Relaxed point defects in BeGeP2 (I-42d)

Each is one defect in a periodic cell, named by the atoms that it adds and removes. Nearby atoms may have rearranged, and its site needn't be the most stable one. Unless it was free, the lattice is the bulk crystal's, which may come from another functional.

One interstitial Ge atom (Be12Ge13P24, charge +1, atomic moments summing to 0.4 μB), loosely relaxed in r2SCAN+rVV10:
49
Lattice="2.5865 -7.7594 -5.1868 2.5865 7.7594 -5.1868 7.7594 -2.5865 5.1868" pbc="T T T"
Be 5.283 -2.475 -7.698
P 3.937 1.407 -6.539
P 3.888 -3.769 -6.436
P 6.51 -1.375 -6.427
Be 2.659 2.481 -5.307
Ge 5.206 -5.189 -5.163
Be 7.74 -2.57 -5.162
Ge 5.171 0.015 -5.16
Ge 10.312 0.008 -5.145
P 3.743 -6.461 -3.883
P 6.622 -3.88 -3.878
P 11.757 -3.838 -3.912
P 3.736 -1.307 -3.894
P 8.883 -1.282 -3.864
P 6.627 1.299 -3.88
P 3.869 3.901 -3.925
Ge 5.195 -7.726 -2.588
Be 2.613 -5.154 -2.616
Be 7.767 -5.178 -2.592
Ge 5.179 -2.589 -2.606
Ge 10.314 -2.575 -2.589
Be 2.604 -0.024 -2.602
Be 7.72 -0.026 -2.599
Ge 5.182 2.535 -2.573
P 9.014 1.174 -1.354
P 6.354 4.118 -1.367
P 6.482 -6.308 -1.284
P 3.896 -4.023 -1.308
P 9.052 -4.032 -1.297
P 6.455 -1.157 -1.296
P 1.299 -1.132 -1.303
P 3.865 1.132 -1.298
P 8.943 -9.301 -1.19
Ge 2.667 -2.517 -0.051
Ge 7.623 2.692 -0.112
Be 5.171 -5.177 -0.007
Be 10.338 -5.161 -0.006
Ge 7.724 -2.619 -0.019
Be 0.031 -0.004 0.006
Be 5.177 0 -0.031
P 9.201 -6.462 1.298
P 6.302 -3.897 1.301
P 9.163 -1.352 1.313
P 4.051 -1.244 1.304
P 6.297 1.267 1.301
Ge 9.272 1.283 1.302
Ge 7.777 -5.152 2.578
Be 5.147 -2.594 2.558
Ge 7.613 -0.13 2.714

P in place of one Be atom (Be11Ge12P25, charge +3), loosely relaxed in r2SCAN+rVV10:
48
Lattice="2.5865 -7.7594 -5.1868 2.5865 7.7594 -5.1868 7.7594 -2.5865 5.1868" pbc="T T T"
Be 5.235 -2.592 -7.781
Be 5.115 2.598 -7.778
Ge 7.784 -0.062 -7.737
P 3.875 -3.709 -6.493
P 6.444 -1.433 -6.453
P 3.886 1.434 -6.473
Ge 5.228 -5.117 -5.255
Be 7.745 -2.608 -5.194
P 12.929 -2.586 -5.184
Ge 5.156 0.006 -5.162
Be 7.746 2.569 -5.211
Ge 10.296 0.031 -5.119
Ge 5.215 5.117 -5.122
P 3.794 -6.425 -3.87
P 6.592 -3.883 -3.865
P 11.725 -3.907 -3.857
P 3.722 -1.302 -3.876
P 8.88 -1.307 -3.892
P 6.602 1.295 -3.895
P 3.737 3.859 -3.885
Be 7.768 -5.174 -2.603
Ge 5.167 -2.57 -2.593
Ge 10.299 -2.522 -2.554
Be 7.735 -0.005 -2.607
Be 2.602 0.051 -2.61
Ge 5.181 2.573 -2.607
Ge 10.269 2.561 -2.632
Be 7.752 5.103 -2.612
P 9.026 -9.145 -1.33
P 6.477 -6.33 -1.313
P 3.878 -4.022 -1.321
P 9.046 -4.02 -1.301
P 1.325 -1.193 -1.32
P 6.461 -1.153 -1.298
P 9.046 1.132 -1.302
P 3.89 1.156 -1.298
P 6.449 4.011 -1.298
Ge 7.72 2.545 -0.066
Be 10.339 -5.154 -0.012
Ge 7.759 -2.574 -0.021
Be 5.185 0.004 -0.014
Be 10.352 0.002 -0.016
P 9.19 -6.438 1.298
P 6.322 -3.878 1.26
P 4.046 -1.286 1.309
P 9.2 -1.295 1.277
P 6.327 1.293 1.309
Ge 7.83 0.037 2.543

P in place of one Be atom (Be11Ge12P25, charge +1), loosely relaxed in r2SCAN+rVV10:
48
Lattice="2.5865 -7.7594 -5.1868 2.5865 7.7594 -5.1868 7.7594 -2.5865 5.1868" pbc="T T T"
Be 5.234 -2.585 -7.81
Ge 7.773 -0.044 -7.78
Be 5.114 2.582 -7.799
P 3.883 -3.698 -6.508
P 6.444 -1.433 -6.481
P 3.88 1.439 -6.476
Ge 5.225 -5.116 -5.244
Be 7.762 -2.573 -5.217
Ge 5.166 0.002 -5.169
Be 7.75 2.578 -5.184
Ge 5.261 5.061 -5.159
P 3.772 -6.408 -3.891
P 11.75 -3.902 -3.893
P 6.625 -3.847 -3.899
P 3.719 -1.302 -3.873
P 8.882 -1.274 -3.91
P 6.615 1.285 -3.885
P 3.741 3.851 -3.897
Be 7.753 -5.156 -2.614
Ge 5.17 -2.596 -2.589
Ge 10.315 -2.522 -2.595
Be 2.601 0.022 -2.591
Be 7.743 -0.014 -2.596
Ge 5.174 2.565 -2.601
Ge 10.318 2.592 -2.582
Be 7.759 5.13 -2.584
P 8.932 -9.086 -1.271
P 6.406 -6.242 -1.346
P 3.919 -4.113 -1.339
P 9.047 -4.022 -1.314
P 1.423 -1.235 -1.257
P 6.462 -1.156 -1.291
P 3.886 1.138 -1.283
P 9.043 1.13 -1.295
P 6.455 4.009 -1.301
Ge 7.663 -7.644 0.016
Be 10.34 -5.157 -0.013
Ge 7.755 -2.588 -0.001
Be 5.175 -0.023 0.003
Be 10.339 -0.012 -0.003
Ge 7.713 2.542 -0.041
P 9.188 -6.431 1.305
P 6.318 -3.876 1.308
P 4.059 -1.319 1.319
P 9.194 -1.307 1.311
P 6.298 1.268 1.329
Ge 7.783 0.011 2.592
P 7.764 -2.594 5.121

P in place of one Be atom (Be11Ge12P25, charge +2, atomic moments summing to 0.4 μB), loosely relaxed in r2SCAN+rVV10:
48
Lattice="2.5865 -7.7594 -5.1868 2.5865 7.7594 -5.1868 7.7594 -2.5865 5.1868" pbc="T T T"
Be 5.235 -2.589 -7.796
Ge 7.781 -0.052 -7.763
Be 5.11 2.589 -7.788
P 3.878 -3.706 -6.5
P 6.446 -1.43 -6.47
P 3.882 1.433 -6.472
Ge 5.218 -5.127 -5.249
Be 7.752 -2.591 -5.206
Ge 5.165 0.004 -5.165
Be 7.748 2.575 -5.197
Ge 10.263 0.087 -5.148
Ge 5.25 5.081 -5.145
P 3.772 -6.426 -3.877
P 6.603 -3.867 -3.887
P 11.743 -3.895 -3.872
P 3.723 -1.303 -3.878
P 8.882 -1.289 -3.903
P 6.608 1.291 -3.89
P 3.744 3.857 -3.892
Be 7.759 -5.163 -2.611
Ge 5.168 -2.584 -2.589
Ge 10.305 -2.522 -2.574
Be 2.606 0.034 -2.602
Be 7.74 -0.009 -2.601
Ge 5.175 2.567 -2.605
Ge 10.297 2.583 -2.597
Be 7.756 5.12 -2.594
P 8.957 -9.095 -1.29
P 6.434 -6.279 -1.333
P 3.903 -4.075 -1.334
P 9.043 -4.019 -1.305
P 1.4 -1.234 -1.283
P 6.462 -1.156 -1.294
P 3.89 1.146 -1.29
P 9.046 1.133 -1.299
P 6.45 4.01 -1.302
Ge 7.724 2.551 -0.055
Be 10.336 -5.157 -0.012
Ge 7.753 -2.581 -0.006
Be 5.183 -0.009 -0.003
Be 10.347 -0.004 -0.009
P 9.183 -6.433 1.306
P 6.32 -3.879 1.29
P 4.054 -1.305 1.313
P 9.198 -1.3 1.295
P 6.32 1.285 1.317
Ge 7.801 0.018 2.573
P 7.763 -2.598 5.134

Be in place of one P atom (Be13Ge12P23, charge +1), loosely relaxed in r2SCAN+rVV10:
48
Lattice="2.5865 -7.7594 -5.1868 2.5865 7.7594 -5.1868 7.7594 -2.5865 5.1868" pbc="T T T"
Be 5.214 -2.575 -7.8
Ge 7.669 -0.029 -7.72
Be 4.955 2.816 -7.545
P 3.886 -3.675 -6.551
P 3.907 1.36 -6.478
P 6.48 -1.498 -6.421
Ge 5.074 -5.136 -5.237
Be 7.768 -2.646 -5.161
Ge 5.212 -0.038 -5.157
Ge 10.317 -0.005 -5.167
Be 2.607 2.593 -5.195
Ge 5.199 5.184 -5.141
Be 3.995 -6.476 -3.908
P 6.566 -3.911 -3.892
P 11.792 -3.869 -3.881
P 3.738 -1.297 -3.893
P 8.909 -1.311 -3.882
P 6.614 1.301 -3.882
P 3.763 3.874 -3.896
Be 7.731 -5.193 -2.607
Ge 5.183 -2.577 -2.613
Ge 10.328 -2.595 -2.601
Be 2.616 0.03 -2.618
Be 7.765 -0.003 -2.599
Ge 5.184 2.59 -2.59
Be 7.766 5.168 -2.587
P 9.067 -9.115 -1.303
P 6.463 -6.354 -1.295
P 3.911 -4 -1.28
P 9.022 -4.015 -1.307
P 1.356 -1.15 -1.307
P 6.452 -1.141 -1.299
P 3.861 1.196 -1.301
P 9.081 1.158 -1.309
P 6.492 4.01 -1.29
Be 10.106 4.929 -0.269
Be 5.197 -5.19 0
Be 10.359 -5.151 -0.048
Ge 7.758 -2.561 -0.014
Be 5.142 0.016 -0.019
Ge 7.768 2.563 -0.013
P 9.22 -6.47 1.256
P 6.338 -3.861 1.287
P 4.014 -1.257 1.327
P 9.195 -1.283 1.287
P 6.321 1.295 1.28
Ge 7.768 -5.155 2.583
Ge 7.784 0.047 2.556

Be in place of one P atom (Be13Ge12P23, charge +3), relaxed in r2SCAN+rVV10:
48
Lattice="2.5865 -7.7594 -5.1868 2.5865 7.7594 -5.1868 7.7594 -2.5865 5.1868" pbc="T T T"
Be 5.209 -2.56 -7.785
Be 5.386 -0.027 -7.791
Be 5.025 2.81 -7.663
P 3.982 1.308 -6.585
P 3.858 -3.723 -6.48
P 6.523 -1.37 -6.479
Ge 5.376 -4.974 -5.365
Be 7.83 -2.609 -5.214
Be 2.624 2.627 -5.212
Ge 5.223 -0.022 -5.076
P 6.626 -3.843 -3.856
P 11.75 -3.843 -3.889
P 3.728 -1.29 -3.882
P 8.891 -1.252 -3.926
P 6.63 1.342 -3.888
P 3.766 3.913 -3.913
Ge 5.111 -7.561 -2.77
Be 7.786 -5.171 -2.604
Ge 10.235 -2.592 -2.635
Ge 5.167 -2.545 -2.592
Be 2.589 0.037 -2.622
Be 7.752 0.016 -2.611
Ge 5.194 2.629 -2.62
P 6.452 -6.291 -1.351
P 9.108 1.152 -1.352
P 9.055 -9.116 -1.341
P 3.893 -3.989 -1.302
P 9.027 -4.006 -1.29
P 1.319 -1.138 -1.325
P 6.472 -1.131 -1.31
P 3.9 1.158 -1.309
P 6.517 4.022 -1.316
Be 10.164 5.024 -0.228
Ge 7.725 -7.733 -0.056
Ge 7.763 2.513 -0.086
Be 5.192 -5.144 -0.034
Be 10.351 -5.132 -0.023
Ge 7.752 -2.553 -0.013
Ge 2.604 -2.543 -0.005
Be 5.195 0.012 -0.012
P 9.176 -6.449 1.226
P 9.23 -1.279 1.246
P 6.316 -3.834 1.27
P 3.993 -1.231 1.29
P 6.361 1.309 1.286
Ge 7.755 -5.127 2.547
Ge 7.808 0.012 2.53
Be 5.177 -2.543 2.57

Be in place of one P atom (Be13Ge12P23, charge -3), loosely relaxed in r2SCAN+rVV10:
48
Lattice="2.5865 -7.7594 -5.1868 2.5865 7.7594 -5.1868 7.7594 -2.5865 5.1868" pbc="T T T"
Be 5.193 -2.563 -7.799
Be 5.144 2.487 -7.808
P 3.927 -3.727 -6.502
P 6.501 -1.431 -6.48
P 3.867 1.442 -6.462
Be 2.608 -2.608 -5.198
Be 7.762 -2.574 -5.185
Be 12.829 -2.505 -5.179
Ge 5.179 -0.019 -5.198
Ge 5.075 -5.255 -5.102
Be 3.816 -6.531 -3.932
P 6.624 -3.872 -3.921
P 11.792 -3.838 -3.896
P 3.726 -1.298 -3.875
P 8.927 -1.275 -3.901
P 6.613 1.297 -3.914
P 3.766 3.91 -3.913
Ge 5.102 -7.679 -2.682
Be 7.737 -5.172 -2.606
Ge 5.171 -2.638 -2.608
Ge 10.347 -2.579 -2.586
Be 2.585 0.025 -2.57
Be 7.755 -0.007 -2.604
Ge 5.184 2.597 -2.605
P 9.013 -9.224 -1.32
P 6.466 -6.343 -1.319
P 3.825 -4.068 -1.34
P 9.046 -4.027 -1.291
P 6.458 -1.168 -1.304
P 3.873 1.202 -1.295
P 9.04 1.151 -1.294
P 6.483 4.034 -1.297
P 1.248 -1.006 -1.212
Ge 7.779 -7.729 -0.032
Be 5.18 -5.188 -0.047
Ge 7.756 -2.593 0.012
Ge 2.611 -2.5 -0.022
Be 5.152 -0.011 -0.019
Be 10.333 0.012 0.006
Ge 7.758 2.599 0.022
P 9.232 -6.511 1.302
P 6.344 -3.935 1.291
P 4.053 -1.307 1.332
P 9.186 -1.27 1.31
P 6.314 1.282 1.299
Ge 7.832 -5.179 2.622
Be 5.189 -2.624 2.551
Ge 7.756 0.01 2.629

Be in place of one P atom (Be13Ge12P23, charge +2, atomic moments summing to 0.6 μB), relaxed in r2SCAN+rVV10:
48
Lattice="2.5865 -7.7594 -5.1868 2.5865 7.7594 -5.1868 7.7594 -2.5865 5.1868" pbc="T T T"
Be 5.206 -2.57 -7.773
Be 5.395 -0.052 -7.764
Be 5.05 2.792 -7.685
P 3.989 1.308 -6.583
P 3.907 -3.721 -6.484
P 6.528 -1.392 -6.464
Ge 5.162 -5.181 -5.159
Be 7.815 -2.63 -5.195
Be 2.626 2.632 -5.205
Ge 5.232 -0.036 -5.071
P 6.609 -3.861 -3.902
P 11.76 -3.828 -3.896
P 3.731 -1.303 -3.884
P 8.891 -1.245 -3.936
P 6.621 1.359 -3.884
P 3.773 3.92 -3.915
Ge 5.087 -7.552 -2.784
Be 7.772 -5.142 -2.625
Ge 5.206 -2.56 -2.614
Ge 10.24 -2.583 -2.644
Be 2.619 0.045 -2.619
Be 7.755 0.028 -2.619
Ge 5.166 2.62 -2.59
P 9.069 -9.102 -1.353
P 6.449 -6.282 -1.363
P 9.113 1.161 -1.352
P 3.903 -3.98 -1.311
P 9.033 -4.003 -1.3
P 1.328 -1.129 -1.332
P 6.476 -1.125 -1.316
P 3.885 1.186 -1.299
P 6.519 4.031 -1.322
Be 10.177 5.045 -0.225
Ge 7.726 -7.729 -0.066
Be 10.37 -5.145 -0.055
Ge 7.761 2.524 -0.084
Be 5.192 -5.143 -0.037
Ge 2.608 -2.541 -0.011
Ge 7.768 -2.539 -0.026
Be 5.186 0.028 -0.038
P 9.185 -6.443 1.217
P 6.329 -3.825 1.259
P 9.23 -1.271 1.256
P 3.993 -1.217 1.28
P 6.357 1.316 1.281
Ge 7.765 -5.121 2.543
Ge 7.827 0.056 2.544
Be 5.18 -2.536 2.564

Be in place of one P atom (Be13Ge12P23, charge -2, atomic moments summing to 0.5 μB), loosely relaxed in r2SCAN+rVV10:
48
Lattice="2.5865 -7.7594 -5.1868 2.5865 7.7594 -5.1868 7.7594 -2.5865 5.1868" pbc="T T T"
Be 5.192 -2.561 -7.793
Be 5.126 2.565 -7.768
P 3.919 -3.732 -6.508
P 6.504 -1.429 -6.473
P 3.883 1.419 -6.466
Be 2.614 -2.601 -5.208
Be 7.768 -2.588 -5.184
Be 12.862 -2.545 -5.204
Ge 5.193 -0.022 -5.19
Ge 5.057 -5.237 -5.094
Be 3.76 -6.512 -3.937
P 6.615 -3.881 -3.919
P 11.803 -3.845 -3.916
P 3.75 -1.301 -3.881
P 8.938 -1.291 -3.89
P 6.61 1.302 -3.894
P 3.758 3.89 -3.902
Ge 5.06 -7.66 -2.676
Be 7.74 -5.18 -2.602
Ge 5.195 -2.617 -2.614
Ge 10.365 -2.594 -2.597
Be 2.592 0.006 -2.579
Be 7.774 0 -2.6
Ge 5.165 2.581 -2.59
P 9.03 -9.205 -1.322
P 6.476 -6.363 -1.305
P 3.868 -4.024 -1.314
P 9.052 -4.021 -1.299
P 6.462 -1.159 -1.302
P 1.267 -1.106 -1.255
P 3.859 1.196 -1.286
P 9.061 1.18 -1.294
P 6.48 4.012 -1.3
Ge 7.779 -7.749 -0.014
Be 5.193 -5.188 -0.036
Ge 7.76 -2.585 -0.005
Ge 2.603 -2.544 0.002
Be 5.144 -0.011 -0.018
Be 10.345 0.001 -0.001
Ge 7.757 2.593 0.031
P 9.229 -6.491 1.301
P 6.33 -3.888 1.285
P 4.001 -1.274 1.328
P 9.183 -1.284 1.306
P 6.31 1.274 1.291
Ge 7.799 -5.162 2.578
Be 5.165 -2.587 2.56
Ge 7.754 0.017 2.61

Be in place of one Ge atom (Be13Ge11P24, charge -2), relaxed in r2SCAN+rVV10:
48
Lattice="2.5865 -7.7594 -5.1868 2.5865 7.7594 -5.1868 7.7594 -2.5865 5.1868" pbc="T T T"
Be 5.223 -2.567 -7.748
Ge 7.71 -0.047 -7.726
Be 5.135 2.555 -7.747
P 3.887 -3.743 -6.474
P 6.387 -1.356 -6.384
P 3.963 1.351 -6.386
Ge 5.179 -5.181 -5.177
Be 2.61 -2.555 -5.163
Be 7.731 -2.573 -5.224
Be 5.176 -0.002 -5.195
Ge 10.335 0.004 -5.166
Be 7.73 2.549 -5.171
Be 2.622 2.564 -5.223
Ge 5.172 5.156 -5.179
Be 2.59 7.751 -5.185
P 3.828 -1.214 -3.98
P 6.522 1.211 -3.98
P 3.746 -6.474 -3.873
P 6.595 -3.869 -3.88
P 11.776 -3.876 -3.863
P 8.916 -1.312 -3.883
P 3.741 3.866 -3.879
Ge 5.216 2.54 -2.65
Be 7.758 -5.172 -2.595
Ge 5.122 -2.546 -2.637
Be 2.62 -0.044 -2.635
Be 7.733 0.029 -2.641
Ge 10.343 2.581 -2.59
Be 7.753 5.165 -2.599
Ge 10.391 -2.533 -2.544
P 9.043 -9.185 -1.287
P 6.464 -6.34 -1.299
P 3.882 -4.015 -1.3
P 9.06 -4.008 -1.299
P 1.304 -1.162 -1.298
P 6.465 -1.161 -1.313
P 3.878 1.162 -1.309
P 9.045 1.151 -1.293
P 6.453 4 -1.3
Ge 7.754 -2.585 -0.008
Be 5.168 -0.007 -0.016
Ge 7.768 2.6 0.003
P 9.197 -6.459 1.303
P 6.327 -3.89 1.293
P 4 -1.284 1.307
P 9.194 -1.295 1.297
P 6.335 1.288 1.296
Ge 7.769 -0.003 2.598

Be in place of one Ge atom (Be13Ge11P24, charge -1, atomic moments summing to 0.6 μB), loosely relaxed in r2SCAN+rVV10:
48
Lattice="2.5865 -7.7594 -5.1868 2.5865 7.7594 -5.1868 7.7594 -2.5865 5.1868" pbc="T T T"
Be 5.153 2.566 -7.756
Be 5.196 -2.567 -7.747
Ge 7.725 -0.028 -7.746
P 3.883 -3.745 -6.48
P 6.377 -1.35 -6.425
P 3.983 1.344 -6.421
Ge 5.179 -5.177 -5.183
Be 2.599 -2.556 -5.16
Be 7.725 -2.563 -5.194
Ge 10.341 0.006 -5.175
Be 2.62 2.554 -5.191
Be 7.737 2.555 -5.17
Ge 5.175 5.161 -5.18
Be 5.17 0.005 -5.124
P 3.827 -1.23 -3.984
P 6.527 1.224 -3.977
P 3.747 -6.472 -3.886
P 6.593 -3.868 -3.885
P 11.773 -3.873 -3.88
P 8.915 -1.3 -3.889
P 3.753 3.857 -3.884
Be 7.76 -5.175 -2.596
Ge 5.126 -2.55 -2.631
Be 2.616 -0.042 -2.622
Be 7.738 0.019 -2.621
Ge 5.213 2.538 -2.623
Be 7.758 5.167 -2.599
Ge 10.376 -2.547 -2.55
P 9.043 -9.187 -1.29
P 6.464 -6.335 -1.296
P 3.884 -4.014 -1.298
P 9.051 -4.009 -1.301
P 1.305 -1.165 -1.296
P 6.462 -1.162 -1.314
P 9.049 1.145 -1.304
P 3.876 1.154 -1.306
P 6.452 4.014 -1.305
Ge 7.751 -2.587 -0.009
Be 0.006 -0.007 -0.004
Be 5.174 -0.01 -0.012
Ge 7.763 2.593 0.006
P 9.194 -6.462 1.304
P 6.326 -3.891 1.293
P 4.004 -1.287 1.304
P 9.191 -1.302 1.292
P 6.334 1.285 1.293
Ge 7.762 -5.174 2.595
Ge 7.767 -0.005 2.598

Ge in place of one Be atom (Be11Ge13P24, charge +2), loosely relaxed in r2SCAN+rVV10:
48
Lattice="2.5865 -7.7594 -5.1868 2.5865 7.7594 -5.1868 7.7594 -2.5865 5.1868" pbc="T T T"
Be 5.211 -2.615 -7.766
Be 5.139 2.61 -7.762
Ge 7.793 -0.037 -7.735
P 3.878 -3.733 -6.477
P 6.453 -1.428 -6.47
P 3.885 1.427 -6.479
Ge 5.225 -5.129 -5.219
Be 7.754 -2.59 -5.198
Ge 12.925 -2.584 -5.186
Ge 5.17 0.006 -5.174
Be 7.751 2.575 -5.203
Ge 5.206 5.124 -5.153
Ge 10.311 0.035 -5.145
P 6.612 -3.865 -3.874
P 3.742 -1.296 -3.893
P 8.897 -1.297 -3.895
P 6.603 1.297 -3.892
P 3.736 3.863 -3.893
P 3.829 -6.385 -3.814
P 11.686 -3.959 -3.811
Be 7.766 -5.17 -2.603
Ge 5.172 -2.573 -2.595
Ge 10.298 -2.547 -2.555
Be 2.615 0.032 -2.626
Be 7.746 -0.004 -2.605
Ge 5.173 2.578 -2.606
Ge 10.296 2.554 -2.633
Be 7.73 5.126 -2.63
P 8.969 -9.111 -1.38
P 1.367 -1.231 -1.372
P 6.477 -6.319 -1.297
P 3.887 -4.02 -1.304
P 9.036 -4.015 -1.286
P 6.466 -1.155 -1.299
P 9.045 1.142 -1.298
P 3.884 1.156 -1.295
P 6.45 4.018 -1.304
Be 10.343 -5.159 -0.01
Ge 7.748 -2.58 -0.006
Be 5.176 -0.006 -0.017
Be 10.348 -0.007 -0.016
Ge 7.712 2.553 -0.049
P 9.196 -6.455 1.292
P 6.32 -3.884 1.277
P 4.021 -1.288 1.293
P 9.189 -1.295 1.286
P 6.315 1.289 1.293
Ge 7.8 0.037 2.548

P in place of one Ge atom (Be32Ge31P65, charge +1), relaxed in r2SCAN+rVV10:
128
Lattice="10.3458 10.3458 0 -10.3458 10.3458 0 0 10.3458 10.3736" pbc="T T T"
Ge -2.579 2.58 0
Be -5.169 5.182 0
Be 0.008 5.182 0.002
Be 5.178 5.185 0
Ge -2.58 7.76 0.004
Ge 2.594 7.754 0.006
Be 0.003 10.356 0.004
Ge -2.587 12.937 0.006
Ge 2.587 12.922 0.002
Be 0.003 15.534 0.002
P -1.155 3.869 1.304
P -4.012 6.466 1.305
P 1.16 6.468 1.308
P -6.337 9.052 1.3
P -1.154 9.058 1.292
P 4.019 9.059 1.289
P -9.185 11.645 1.299
P -4.012 11.642 1.306
P 1.159 11.637 1.309
P 6.345 11.643 1.32
P -6.326 14.231 1.288
P -1.152 14.231 1.289
P 4.018 14.227 1.287
P -4.013 16.814 1.306
P 1.163 16.828 1.324
P -1.148 19.398 1.282
Ge -2.58 5.173 2.599
Be -5.169 7.769 2.596
Be 0.004 7.773 2.594
Be 5.172 7.769 2.589
Ge -2.584 10.345 2.595
Ge 2.589 10.342 2.596
Ge -7.755 10.374 2.596
Be -10.318 12.933 2.607
Be -5.167 12.949 2.588
Be 0 12.941 2.592
Be 5.174 12.942 2.597
Ge -7.751 15.522 2.593
Ge -2.587 15.514 2.591
Ge 2.588 15.512 2.599
Be -0.024 18.126 2.609
Ge -2.58 20.656 2.596
P -1.29 6.608 3.891
P -3.877 8.915 3.891
P 1.294 8.918 3.892
P -6.451 11.781 3.892
P -1.289 11.773 3.889
P 3.882 11.775 3.892
P -9.047 14.097 3.891
P -3.877 14.088 3.892
P 1.294 14.083 3.891
P 6.477 14.081 3.89
P -1.293 16.939 3.892
P -6.461 16.951 3.892
P 3.877 16.952 3.89
P -3.887 19.258 3.896
P 1.247 19.326 3.946
P -1.242 22.059 3.944
Ge 0.001 5.177 5.184
Be -2.581 7.774 5.189
Be 2.588 7.771 5.185
Ge -5.165 10.342 5.188
Ge 0.001 10.345 5.188
Ge 5.167 10.344 5.191
Be -7.761 12.936 5.163
Be -2.579 12.942 5.185
Be 2.591 12.941 5.189
Ge -5.171 15.516 5.183
Ge 0.003 15.51 5.185
Ge 5.176 15.516 5.192
Be -2.576 18.123 5.165
Be 2.583 18.121 5.209
P 0.004 20.689 5.188
Be -2.575 23.284 5.21
P -1.364 19.449 6.439
P 1.368 21.941 6.422
P -1.423 9.055 6.495
P -3.738 11.642 6.475
P 1.431 11.643 6.476
P -6.606 14.217 6.495
P -1.426 14.225 6.492
P 3.745 14.229 6.493
P -8.915 16.816 6.475
P -3.735 16.822 6.477
P 1.435 16.807 6.474
P 6.607 16.817 6.475
P -6.605 19.399 6.494
P 3.754 19.396 6.491
P -3.751 21.993 6.476
P -1.431 24.584 6.492
Be -2.584 10.355 7.779
Be 2.587 10.36 7.779
Ge 0.004 12.93 7.782
Ge 5.17 12.936 7.786
Be -7.758 15.53 7.775
Be -2.584 15.528 7.776
Be 2.591 15.527 7.784
Be 7.757 15.535 7.785
Ge -5.173 18.103 7.778
Ge 0.033 18.107 7.78
Ge 5.179 18.1 7.785
Be -2.577 20.729 7.766
Be 2.576 20.676 7.764
Ge -0.03 23.275 7.783
Ge 5.177 23.272 7.781
Ge 0.003 28.448 7.783
P -1.289 11.5 9.075
P -3.876 14.36 9.079
P 1.297 14.362 9.078
P -6.465 16.673 9.08
P -1.293 16.685 9.066
P 3.882 16.675 9.079
P -9.049 19.536 9.074
P -3.861 19.53 9.062
P 1.301 19.537 9.086
P 6.47 19.536 9.078
P -6.463 21.846 9.078
P -1.298 21.845 9.086
P 3.866 21.846 9.062
P -3.877 24.709 9.078
P 1.301 24.696 9.066
P -1.291 27.021 9.08
Be 0.007 10.358 10.368
Ge 2.595 12.935 10.369
Ge -7.762 18.105 10.372
Ge 7.759 18.102 10.372
Be -5.164 20.706 10.371
Be 5.175 20.701 10.372
